Relaxed crystal structures

MgCd3Te4 (P-43m), relaxed in r2SCAN:
{"group": "P-43m", "cell": {"a": 6.533}, "sites": [["Mg", "1a", 0, 0, 0], ["Cd", "3c", 0, 0.5, 0.5], ["Te", "4e", 0.2473, 0.2473, 0.2473]]}
